Relaxed structures from a DFT study of the aqueous oxidation of the In-As bond of In(OH)2(H2O)-AsH2 (a cluster model of InAs) by HO2⁻; 3 further explicit waters, multistep oxidation

They can include metastable forms and fragments. Learned potentials proposed many of the starting structures.

The reactants' complex (1 As, 13 H, 1 In and 8 O atoms, charge -1, singlet), relaxed in B3LYP-D4 in a continuum of water:
23
pbc="F F F"
O -0.665 -1.958 -1.692
In 0.857 -1.058 -0.507
O -0.338 -0.422 1.151
O 0.892 0.824 -1.469
As 3.055 -2.36 -0.046
O -2.811 -0.793 -0.887
O -2.802 -1.081 0.533
O 1.828 2.729 0.22
O -1.669 1.744 -1.367
O -0.266 2.111 2.003
H -0.661 -2.92 -1.579
H -0.095 -0.953 1.926
H 1.291 0.758 -2.349
H -2.008 -1.327 -1.239
H 2.338 -3.335 0.888
H 3.417 -1.422 1.104
H -1.871 -0.795 0.816
H 1.147 2.62 0.919
H 1.557 2.051 -0.452
H -0.725 1.449 -1.444
H -2.149 0.912 -1.171
H -0.301 1.157 1.702
H -0.023 2.07 2.939

The products' complex (1 As, 13 H, 1 In and 8 O atoms, charge -1, singlet), relaxed in B3LYP-D4 in a continuum of water:
23
pbc="F F F"
O 0.89 -0.742 2.461
In -0.573 0.228 1.339
O -1.717 1.578 2.412
O -1.76 -1.281 0.542
As 1.321 2.768 0.032
O 0.336 1.262 -0.234
O -1.504 1.284 -2.245
O 1.369 -0.75 -1.712
O 2.246 -2.169 0.558
O -1.31 -1.553 -2.049
H 1.459 -0.083 2.889
H -1.336 2.46 2.277
H -1.594 -2.107 1.023
H 0.517 -1.169 -1.96
H 2.164 2.271 1.218
H 0.355 3.497 0.982
H -1.573 0.315 -2.357
H -0.835 1.368 -1.518
H 1.075 0.047 -1.196
H 1.793 -1.66 1.278
H 1.964 -1.712 -0.267
H -1.77 -2.327 -2.406
H -1.517 -1.528 -1.066

An intermediate (1 As, 13 H, 1 In and 8 O atoms, charge -1, singlet), relaxed in B3LYP-D4 in a continuum of water:
23
pbc="F F F"
O -1.111 -1.884 -0.616
In -0.501 0.178 -0.408
O 0.061 0.565 -2.382
O 1.044 -0.17 0.975
As 0.357 3.06 -0.099
O 2.141 3.346 -0.331
O 3.245 0.876 0.011
O -3.619 -1.83 0.296
O 0.687 -3.125 0.909
O -2.28 0.924 0.381
H -1.063 -2.158 -1.544
H -0.037 -0.252 -2.894
H 1.093 -1.136 1.106
H 2.594 2.469 -0.216
H -0.116 4.14 -1.056
H 0.154 3.886 1.164
H 2.431 0.424 0.405
H -3.598 -2.237 1.174
H -2.684 -1.919 -0.051
H -0.026 -2.734 0.323
H 0.217 -3.474 1.68
H -2.891 0.168 0.451
H 3.903 0.881 0.721

An intermediate (1 As, 13 H, 1 In and 8 O atoms, charge -1, singlet), relaxed in B3LYP-D4 in a continuum of water:
23
pbc="F F F"
O -0.385 1.243 1.136
In 1.208 1.242 -0.278
O 0.082 1.329 -2.046
O -2.252 -2.115 0.399
As 3.321 2.626 0.327
O 1.522 -0.893 -0.405
O 1.985 -1.454 0.858
O -2.692 0.609 -0.027
O -0.216 -2.598 -1.402
O -0.334 -1.194 2.244
H -0.368 2.038 1.69
H 0.601 1.762 -2.74
H -2.493 -1.178 0.206
H -1.576 -2.332 -0.288
H 3.708 2.786 -1.143
H 2.53 3.934 0.33
H 1.157 -1.447 1.411
H -2.585 0.826 -0.965
H -1.838 0.911 0.401
H 0.451 -1.933 -1.047
H -0.43 -2.286 -2.294
H -0.373 -0.245 1.941
H -1.024 -1.629 1.692

An intermediate (1 As, 13 H, 1 In and 8 O atoms, charge -1, singlet), relaxed in B3LYP-D4 in a continuum of water:
23
pbc="F F F"
O -2.081 -1.772 -2.488
In -0.65 -0.937 -1.243
O 1.176 -1.771 -1.837
O -0.868 -1.622 0.731
As -0.54 1.689 -1.02
O -1.154 2.323 0.457
O 0.724 1.957 2.391
O -2.543 0.345 1.709
O 2.934 -0.367 -0.413
O 1.408 -0.723 1.913
H -2.883 -1.227 -2.47
H 1.285 -1.692 -2.797
H -1.068 -2.571 0.754
H 0.04 2.118 1.69
H -1.237 2.413 -2.15
H 0.879 2.193 -1.174
H 0.971 1.012 2.266
H -2.076 1.101 1.264
H -2.013 -0.438 1.431
H 2.314 -0.879 -1.011
H 2.81 0.56 -0.666
H 0.576 -1.108 1.531
H 1.995 -0.604 1.131
